Crystal record: RbHI2 (I4/mcm)

RbHI2 was modelled from CsHI2 (I4/mcm; itself a constructed crystal) by replacing Cs by Rb.

Method
We optimised the atoms and lattice with plane-wave r2SCAN in our DFT code, keeping the symmetry. For comparison we relaxed it with the hybrid HSE06 (VASP) and PBEsol (our DFT code).

Computing times, on virtual CPUs of a shared AMD EPYC server
Method | k-points | One run
r2SCAN (our DFT code) | 4×4×4 | 34 s on 1 CPU
PBEsol (our DFT code) | 4×4×4 | 14 s on 1 CPU
rSCAN (GPAW) | 4×4×4 | not given
HSE06 (VASP) | 2×2×2 | not given
sX-LDA (VASP) | 2×2×2 | not given
One run is the wall time to compute the 8-atom cell from scratch, at fixed geometry with those k-points, plus any analysis of its bands, orbitals and charges, which differs between methods. Semilocal runs correct the energies, forces and stresses of HSE06 (VASP) and sX-LDA (VASP) for a coarse k-mesh, and a single run's time leaves them out.

Spin-orbit coupling is left out of the properties listed below, though the crystal holds I. The formation energy's elemental references include the I2 molecule. The HSE06 k-mesh is coarse, which can put its gap about 0.05 eV off.

Structure
The crystal is tetragonal (I4/mcm). Its primitive cell in JSON:
{"lattice_angstrom": [[-4.098, 4.098, 4.5518], [4.098, -4.098, 4.5518], [4.098, 4.098, -4.5518]], "species": ["H", "H", "I", "I", "I", "I", "Rb", "Rb"], "fractional": [[0.0, 0.5, 0.5], [0.5, 0.0, 0.5], [0.1651, 0.6651, 0.8302], [0.8349, 0.3349, 0.1698], [0.6651, 0.8349, 0.5], [0.3349, 0.1651, 0.5], [0.75, 0.75, 0.0], [0.25, 0.25, 0.0]]}

Properties
Property | Method and value
Band gap (eV) | r2SCAN gives 4.24, HSE06 gives 4.71, PBEsol gives 3.79
Formation energy (eV/atom) | r2SCAN gives −0.999, HSE06 gives −0.889, PBEsol gives −0.935
Volume per atom (Å³) | r2SCAN gives 38.22, HSE06 gives 39.52, PBEsol gives 36.60
Mean static permittivity | r2SCAN gives 8.6, PBEsol gives 8.0
Bulk modulus (GPa) | HSE06 gives 8, PBEsol gives 10
Harmonic-mean electron mass (m_e) | r2SCAN gives 0.734, HSE06 gives 0.311

In r2SCAN the valence edge is mainly I p.

Stability
At 0 K, r2SCAN finds no imaginary vibration at the zone centre.